Relaxed structures: amorphous Nb36Hf34Zr30 oxide

A learned potential made each cell by melting and quenching, and DFT then relaxed it at 0 K.

A cell of the glass, with its volume free (Hf11Nb12O70Zr9), relaxed in r2SCAN+rVV10:
102
Lattice="10.8721 0 0 0 10.8721 0 0 0 10.8721" pbc="T T T"
O 9.702 5.192 0.068
O 7.527 3.099 0.631
Hf 5.763 9.389 0.627
O 2.096 8.666 0.919
Nb 0.643 2.1 0.955
O 0.947 4.099 1.081
O 4.064 4.893 1.074
O 7.886 9.3 1.072
O 4.461 7.893 1.222
O 0.433 0.181 1.273
Nb 0.268 9.186 1.439
O 3.942 10.5 1.705
Nb 10.666 5.336 1.911
O 0.265 7.06 1.898
O 4.061 2.313 2.329
O 8.807 5.152 2.437
O 9.631 2.639 2.526
Nb 7.784 3.24 2.457
Zr 4.983 6.036 2.465
Nb 3.314 8.94 2.576
O 6.091 9.956 2.623
O 6.429 4.576 2.71
O 6.746 7.194 2.751
O 1.295 2.412 2.874
O 9.93 9.353 2.904
O 6.754 1.794 3.236
Hf 7.847 9.007 3.17
O 1.571 9.338 3.194
Zr 4.874 0.678 3.296
Nb 2.942 3.048 3.618
O 2.938 4.988 3.611
O 3.893 7.369 3.555
O 0.258 4.899 3.79
Hf 7.753 5.866 4.046
O 8.928 7.52 4.318
O 4.008 9.654 4.342
Zr 10.613 2.78 4.429
O 8.178 10.586 4.357
O 3.165 1.204 4.483
O 0.156 0.845 4.594
O 8.331 3.75 4.554
Hf 0.201 9.83 4.621
O 4.7 3.31 4.66
O 5.721 5.846 4.712
O 0.864 7.378 4.994
Nb 1.62 5.775 5.077
Hf 7.337 1.25 5.167
O 5.472 0.604 5.333
O 1.775 3.297 5.333
O 6.834 8.369 5.282
Zr 4.905 7.853 5.357
O 3.352 6.501 5.82
O 9.093 1.807 6.008
Nb 5.279 4.356 6.009
Zr 3.544 0.158 6.171
O 8.211 5.869 6.15
O 1.712 9.931 6.168
O 10.497 3.791 6.251
Hf 8.604 7.889 6.326
O 9.96 9.483 6.291
O 6.666 3.167 6.502
Hf 8.584 3.934 6.795
O 4.672 9.185 6.927
O 3.776 4.072 7.03
O 1.452 5.411 6.979
O 7.464 0.125 7.053
O 5.403 6.194 7.244
Zr 1.419 3.309 7.403
O 2.64 1.527 7.582
Nb 9.406 0.871 7.736
O 10.275 7.379 7.725
Zr 0.716 9.087 7.739
O 0.175 1.597 7.816
Hf 3.299 6.013 7.84
O 7.281 8.348 7.924
O 4.799 0.555 7.966
O 2.29 7.83 8.005
Nb 6.13 10.102 7.98
O 8.485 2.313 8.478
O 7.968 4.826 8.565
O 10.593 4.316 8.694
O 9.647 10.141 8.743
Zr 6.542 6.401 8.996
O 2.686 4.345 9.158
O 1.823 10.021 9.204
Nb 10.455 6.118 9.273
Hf 3.229 0.726 9.402
O 4.185 6.826 9.473
O 8.639 6.95 9.616
O 5.665 4.644 9.673
O 6.787 10.332 9.748
O 1.15 6.728 9.924
Hf 8.784 3.611 10.049
Hf 2.893 8.27 9.961
Zr 8.42 8.878 10.024
O 4.265 9.808 10.013
O 4.478 2.122 10.256
Nb 4.12 3.935 10.345
O 6.469 7.83 10.408
O 1.967 1.825 10.586
O 10.089 2.245 10.68
O 10.329 8.694 10.749

A cell of the glass, with its volume free (Hf11Nb10O67Zr10), relaxed in r2SCAN+rVV10:
98
Lattice="10.7805 0 0 0 10.7805 0 0 0 10.7805" pbc="T T T"
O 4.061 6.524 0.003
Hf 1.555 3.192 0.275
Nb 0.163 7.733 0.252
O 10.657 9.591 0.293
O 10.203 3.335 0.579
O 2.156 8.081 0.583
O 3.405 3.938 0.666
O 5 9.239 0.895
Nb 6.491 7.937 1.368
Zr 9.038 10.598 1.422
Hf 6.398 2.133 1.518
Nb 4.142 5.257 1.668
O 8.236 8.743 1.707
O 10.739 6.814 1.844
O 5.82 4.329 1.901
O 7.303 0.479 2.01
O 10.434 1.095 2.138
O 2.047 10.133 2.168
O 1.447 3.091 2.296
Hf 3.339 8.527 2.258
O 2.706 6.479 2.362
O 7.652 6.544 2.356
O 5.092 7.103 2.365
O 8.161 3.001 2.484
Zr 10.212 3.222 2.748
O 4.848 1.741 2.771
O 10.258 9.442 3.096
Zr 9.305 7.487 3.182
Nb 0.821 0.1 3.336
Hf 7.312 4.742 3.257
O 3.604 4.479 3.505
O 9.284 5.028 3.686
O 4.511 9.62 3.714
O 2.464 1.004 4.028
O 0.858 4.534 4.219
O 2.288 8.329 4.164
Nb 4.62 0.713 4.295
O 0.154 1.963 4.341
Hf 2.263 6.146 4.286
Hf 2.23 3.019 4.368
O 6.557 3.511 4.697
O 6.44 5.977 4.661
O 0.228 6.932 4.753
O 8.312 7.985 4.841
O 4.035 6.689 5.059
O 6.244 0.845 5.161
O 0.42 10.383 5.33
O 3.964 2.425 5.395
Zr 4.971 4.655 5.578
Hf 10.146 4.813 5.623
Zr 3.972 8.639 5.594
Nb 0.659 8.52 5.828
O 2.843 4.737 5.873
O 9.237 3.055 5.989
O 3.752 10.639 5.993
Nb 7.115 7.152 6.073
Zr 7.279 2.256 6.203
O 5.891 8.558 6.161
O 8.679 5.842 6.382
Zr 10.6 1.399 6.47
O 1.433 2.776 6.464
O 8.63 0.576 6.662
O 2.22 8.33 6.791
O 5.7 5.889 7.002
O 10.195 8.111 7.046
Zr 3.164 1.464 7.132
O 5.752 3.273 7.075
O 0.367 5.44 7.232
O 1.42 0.494 7.622
Hf 2.152 4.599 7.892
O 7.536 7.217 8.056
O 4.701 0.842 8.306
Zr 9.535 6.513 8.262
O 7.44 2.028 8.396
O 3.43 3.086 8.429
O 3.326 6.16 8.368
O 10.027 1.946 8.496
Nb 8.428 0.201 8.61
O 9.977 10.013 8.621
O 8.982 4.605 8.948
Hf 5.688 6.435 8.93
O 4.719 8.3 8.901
Hf 5.546 2.75 9.086
O 6.925 10.027 9.2
O 1.041 7.465 9.255
Zr 1.035 10.573 9.496
O 1.224 4.503 9.645
O 5.561 4.623 9.572
Nb 2.986 7.632 9.612
O 2.882 9.735 9.561
Nb 9.002 3.015 9.818
Hf 4.981 10.273 9.763
O 9.43 7.1 10.178
O 1.609 1.379 10.409
O 8.842 0.854 10.451
O 6.715 7.125 10.604
O 5.35 1.341 10.709
O 7.312 3.065 10.657

A cell of the glass, with its volume free (Hf10Nb12O68Zr9), relaxed in r2SCAN+rVV10:
99
Lattice="10.9652 0 0 0 10.9652 0 0 0 10.9652" pbc="T T T"
O 5.375 7.969 0.112
O 7.638 3.253 0.169
O 8.277 7.998 0.271
O 9.787 5.469 0.473
O 6.632 5.755 0.552
O 0.145 7.432 1.126
O 10.944 9.945 1.074
O 4.552 4.243 1.215
O 2.437 8.781 1.337
O 8.745 0.158 1.431
O 6.513 9.898 1.41
O 1.308 1.307 1.505
Zr 4.196 9.77 1.479
Nb 6.475 3.814 1.602
O 2.036 5.001 1.644
Hf 6.689 7.529 1.698
O 10.346 3.433 1.776
O 6.265 1.892 1.973
Zr 10.312 1.419 2.116
Hf 0.171 5.443 2.089
O 3.906 0.361 2.53
Nb 7.228 0.385 2.499
O 7.85 4.62 2.589
Nb 0.345 8.825 2.622
O 5.465 6.261 2.868
O 5.102 8.591 2.868
Hf 3.813 4.808 3.003
Zr 2.351 1.43 3.249
O 8.693 1.769 3.421
O 0.495 7.04 3.506
O 7.684 7.27 3.526
O 9.771 9.256 3.507
O 2.892 3.229 3.636
O 5.61 3.915 3.553
O 1.526 9.983 3.661
O 0.299 1.806 3.893
O 10.692 4.831 4.027
O 3.092 6.511 3.99
O 7.221 10.375 4.076
Hf 6.95 5.307 4.29
Nb 4.556 7.554 4.377
Hf 9.766 3.039 4.669
Zr 8.192 8.779 4.874
O 2.793 0.849 5.179
O 3.703 8.99 5.246
O 7.949 3.843 5.302
O 5.282 6.019 5.403
Nb 0.138 6.305 5.423
O 9.736 7.411 5.626
Nb 1.955 9.741 5.574
O 6.246 8.323 5.737
O 1.277 8.084 5.867
O 0.187 10.62 5.969
O 1.45 3.113 6.185
O 7.682 6.158 6.232
O 9.563 2.009 6.379
O 10.175 4.67 6.418
O 4.182 3.244 6.614
O 8.474 9.932 6.567
Nb 2.737 1.903 6.746
Nb 9.754 0.238 6.961
O 1.244 5.841 6.984
Nb 6.148 6.968 7.054
O 2.452 10.696 7.214
Zr 8.269 4.356 7.33
O 7.035 2.641 7.798
O 4.383 6.73 7.782
Hf 0.651 3.91 7.91
Nb 5.287 3.031 8.139
O 6.356 5.078 8.05
O 4.212 1.404 8.291
O 1.47 1.966 8.315
O 5.247 9.598 8.266
Hf 2.473 6.566 8.466
O 10.176 0.248 8.745
O 9.676 3.553 8.681
O 2.457 4.522 8.681
O 8.963 6.077 8.89
O 6.677 7.573 8.871
Hf 3.491 10.422 8.881
O 2.695 8.521 9.094
O 4.898 3.968 9.726
O 0.778 6.772 9.693
O 7.616 10.471 9.713
O 10.349 8.817 9.755
Nb 6.187 9.308 9.832
Zr 5.49 6.022 9.893
O 1.843 10.612 10.117
O 0.766 3.635 10.283
O 3.53 6.182 10.274
Nb 9.674 7.005 10.258
Hf 1.29 1.569 10.389
Zr 9.439 10.466 10.518
Hf 1.307 8.635 10.631
O 4.699 10.442 10.56
O 3.058 2.278 10.739
Zr 9.57 3.54 10.724
Zr 2.852 4.224 10.748
O 10.17 1.512 10.901

A cell of the glass, with its volume free (Hf11Nb12O70Zr9), relaxed in r2SCAN+rVV10:
102
Lattice="11.1115 0 0 0 11.1115 0 0 0 11.1115" pbc="T T T"
O 2.597 3.507 0.117
Hf 6.699 8.39 0.197
O 10.35 10.519 0.216
Zr 1.918 1.536 0.383
O 5.076 9.593 0.461
Hf 8.514 1.062 0.657
O 8.726 8.081 0.795
O 3.96 1.263 0.947
Hf 10.468 3.676 0.876
O 6.611 1.475 1.25
O 8.486 5.279 1.405
O 0.028 7.873 1.649
O 1.369 11.099 1.654
O 4.251 4.845 1.825
Nb 5.009 10.902 1.762
Hf 5.273 2.899 1.856
O 6.041 7.362 1.879
O 0.746 2.511 1.982
O 9.051 2.64 1.989
Zr 1.938 9.118 1.971
O 9.321 0.14 2.301
Zr 9.544 6.851 2.329
O 3.088 7.47 2.415
Nb 4.619 6.486 2.633
O 10.606 4.813 2.685
O 3.635 10.134 2.685
O 6.534 10.393 2.835
O 6.563 3.941 2.915
Zr 0.203 0.88 3.147
Hf 8.437 4.065 3.285
O 4.549 1.878 3.36
O 8.946 8.36 3.554
O 0.885 9.294 3.724
Zr 8.314 10.275 3.753
O 8.743 5.943 4.108
O 2.339 3.6 4.16
O 1.762 0.812 4.339
Nb 0.674 4.262 4.307
O 0.698 6.376 4.306
O 10.635 2.598 4.397
O 5.142 6.352 4.428
O 10.046 0.128 4.743
Zr 3.332 1.742 4.93
Nb 0.981 8.019 5.076
O 7.665 0.631 5.19
O 8.403 3.342 5.201
O 2.878 8.107 5.301
O 7.353 9.119 5.412
Hf 8.465 7.449 5.47
O 4.975 0.667 5.666
Nb 9.365 1.632 5.743
O 10.269 8.463 5.793
O 0.5 4.464 6.11
O 3.135 5.348 6.205
Nb 4.936 5.62 6.195
O 5.611 3.877 6.318
Nb 6.303 10.725 6.25
O 7.24 6.008 6.412
O 5.072 9.262 6.497
O 2.677 10.852 6.725
O 2.677 2.426 6.782
Nb 3.265 9.132 6.892
Hf 7.523 3.942 7.009
O 10.678 1.537 7.08
O 1.195 8.383 7.076
O 8.276 2.115 7.407
O 8.828 10.257 7.373
Hf 2.032 4.246 7.538
O 9.042 7.278 7.543
O 5.128 6.71 7.676
Nb 10.39 9.09 7.76
Zr 1.544 1.053 7.914
O 9.477 4.325 7.985
O 6.389 0.085 8.051
O 0.299 10.501 8.264
O 1.294 5.897 8.496
Hf 7.056 6.81 8.474
O 0.839 2.975 8.602
O 3.381 8.677 8.696
O 3.667 4.358 8.814
O 6.903 4.704 8.753
Zr 9.917 2.531 8.928
Hf 10.323 5.886 8.923
Nb 7.838 10.455 9.103
O 6.792 8.711 9.216
O 11.102 7.836 9.347
O 9.278 9.162 9.456
Zr 2.084 7.517 9.579
O 2.253 0.815 9.693
O 8.802 0.89 9.675
O 8.585 6.269 9.849
O 6.196 6.569 10.474
O 8.702 3.255 10.622
Nb 3.863 4.651 10.604
O 10.863 5.1 10.647
O 10.924 2.07 10.797
Hf 7.411 4.85 10.78
O 3.19 6.399 10.782
O 5.605 3.85 11.048
O 1.5 8.83 11.066
Nb 10.458 8.81 11.076
O 7.531 10.392 11.056

A cell of the glass, with its volume free (Hf11Nb10O67Zr10), relaxed in r2SCAN+rVV10:
98
Lattice="10.8207 0 0 0 10.8207 0 0 0 10.8207" pbc="T T T"
Zr 7.256 0.271 0.215
O 10.642 6.539 0.222
O 8.13 6.609 0.169
Zr 1.932 6.52 0.303
Nb 3.727 9.706 0.312
O 5.735 6.939 0.429
Hf 6.603 5.032 0.612
O 7.769 9.045 0.666
O 10.716 2.539 0.931
O 2.936 2.715 0.896
O 2.363 8.461 0.92
O 10.573 9.094 1.184
O 5.746 1.247 1.308
Hf 10.268 4.602 1.327
Nb 9.203 7.88 1.289
O 5.094 3.857 1.389
O 5.098 9.231 1.398
O 8.621 0.746 1.526
Nb 1.428 1.622 1.529
O 8.221 4.181 1.521
O 1.448 4.918 1.476
O 2.634 0.013 1.616
O 3.58 6.181 1.822
Hf 3.202 4.213 2.354
O 9.49 6.332 2.541
Zr 5.234 7.308 2.488
Zr 1.322 9.438 2.532
O 0.345 0.536 2.651
O 6.568 5.849 2.69
O 8.668 8.663 3.023
O 1.782 2.708 3.148
O 10.171 3.798 3.212
O 0.957 7.468 3.27
Zr 9.033 10.749 3.263
Zr 5.872 1.635 3.369
Hf 8.208 4.584 3.594
O 7.229 0.309 3.861
O 7.023 3.119 3.921
O 4.486 3.535 3.926
O 2.856 9.147 3.947
O 6.19 8.334 4.042
O 10.733 9.515 4.118
O 2.551 5.158 4.302
Hf 9.885 7.559 4.307
O 4.28 6.792 4.447
O 4.511 0.813 4.611
Hf 0.269 2.638 4.637
Zr 2.226 7.237 4.857
O 9.883 0.964 4.995
O 8.642 6.095 4.991
Nb 4.221 4.837 5.21
O 9.25 3.625 5.387
O 1.586 0.818 5.451
O 0.298 6.467 5.531
Hf 3.296 10.441 5.477
Nb 5.816 7.77 5.735
Nb 0.118 10.375 5.944
O 0.83 3.854 6.098
O 5.797 5.762 6.11
O 9.554 8.893 6.095
O 1.586 8.937 6.17
Nb 9.937 5.093 6.309
O 4.364 8.841 6.312
O 7.153 8.512 6.689
O 3.603 4.101 6.754
O 2.776 6.717 6.931
O 7.543 0.402 7.047
O 6.434 3.168 7.216
O 8.422 5.531 7.467
O 2.868 10.473 7.617
O 10.421 10.664 7.695
Zr 8.529 9.597 7.77
Nb 2.651 8.357 7.936
Zr 1.994 4.301 8.015
O 0.119 5.386 8.008
Nb 7.512 1.917 8.074
O 9.147 2.764 8.084
Hf 6.385 4.984 8.091
O 0.957 2.527 8.416
O 6.017 6.947 8.554
Hf 2.369 1.109 8.882
O 3.398 2.782 8.951
O 8.634 7.939 9.008
O 1.319 8.05 9.037
Zr 9.366 5.839 9.304
O 6.663 9.717 9.356
O 3.848 8.661 9.519
O 8.721 0.731 9.594
O 7.678 4.693 9.628
O 2.444 5.454 9.59
O 6.41 1.777 9.691
Hf 10.267 2.12 9.72
O 5.342 4.375 9.757
Nb 6.81 7.934 9.915
O 3.881 0.554 10.178
O 10.113 4.136 10.162
O 1.066 0.837 10.38
Hf 4.708 2.598 10.579

A cell of the glass, with its volume free (Hf10Nb12O68Zr9), relaxed in r2SCAN+rVV10:
99
Lattice="10.9285 0 0 0 10.9285 0 0 0 10.9285" pbc="T T T"
O 4.869 9.372 0.408
O 2.392 5.252 0.517
O 5.845 4.19 0.713
Hf 0.458 4.662 0.699
O 6.305 0.289 0.841
O 7.699 2.366 0.777
Nb 7.918 9.627 0.771
Nb 9.398 1.855 0.939
O 9.072 8.158 0.873
O 1.395 2.707 1.057
Zr 4.161 5.005 1.423
Hf 5.788 2.251 1.532
O 0.4 6.728 1.524
O 9.135 10.813 1.499
O 4.673 6.981 1.559
O 4.011 0.823 1.793
Nb 4.968 10.168 2.21
Nb 2.313 1.829 2.318
O 3.9 3.151 2.278
O 6.843 9.217 2.421
O 1.215 0.193 2.498
O 9.893 2.207 2.698
O 10.873 4.623 2.705
O 3.696 9.079 2.972
O 10.76 8.472 3.204
O 6.456 2.855 3.326
O 4.753 5.304 3.475
Nb 0.143 6.453 3.577
O 2.157 6.385 3.71
Zr 4.214 7.268 3.658
Nb 0.076 10.216 3.73
O 5.67 0.018 3.797
O 1.729 2.547 3.898
O 9.174 6.347 3.985
Zr 10.716 3.103 4.328
O 6.201 7.57 4.352
O 8.988 10.425 4.494
Zr 6.988 9.586 4.566
Zr 5.472 3.812 4.65
O 1.259 9.803 5.022
O 10.879 0.997 5.085
O 0.489 4.809 5.096
Hf 7.746 6.564 5.3
O 0.404 7.252 5.477
O 3.518 7.486 5.536
O 8.947 2.674 5.633
O 3.411 4.211 5.734
O 6.835 4.802 5.83
O 6.999 0.483 5.911
O 5.097 2.279 5.912
Zr 2.118 5.901 5.874
O 5.182 9.499 5.911
O 3.199 0.836 6.004
Nb 8.987 0.824 6.018
O 7.962 8.379 6.12
Hf 1.374 0.16 6.648
Nb 5.153 0.359 6.606
O 8.946 6.012 6.894
Nb 3.392 2.723 6.977
O 1.554 2.438 7.197
Hf 10.546 7.281 7.314
Nb 4.242 8.125 7.252
O 2.965 9.639 7.411
O 10.306 1.066 7.45
O 8.606 10.389 7.451
Nb 8.034 4.267 7.627
O 3.399 6.382 7.601
O 0.418 9.255 7.587
O 1.005 5.941 7.677
O 5.969 7.541 7.675
O 6.758 2.942 8.031
O 4.389 1.28 8.137
O 9.614 3.541 8.207
Zr 7.502 8.827 8.292
O 5.865 10.266 8.294
O 3.827 3.849 8.45
O 1.203 0.389 8.726
O 9.428 8.163 8.865
Hf 10.085 10.394 8.918
Hf 0.185 2.459 8.977
O 7.246 5.186 9.023
O 3.913 8.294 9.233
Hf 2.454 5.611 9.295
Zr 2.089 9.46 9.35
Zr 5.64 3.918 9.527
O 1.308 3.988 9.575
O 1.573 7.401 9.887
O 8.181 10.278 9.919
Hf 4.998 0.219 9.985
O 4.476 5.661 10.107
O 10.174 1.078 10.181
O 10.372 5.888 10.221
O 6.973 8.141 10.243
O 3.133 10.817 10.276
O 5.117 2.165 10.44
O 0.253 9.432 10.429
Hf 5.166 7.55 10.597
O 10.062 3.358 10.898
Nb 10.657 7.575 10.883
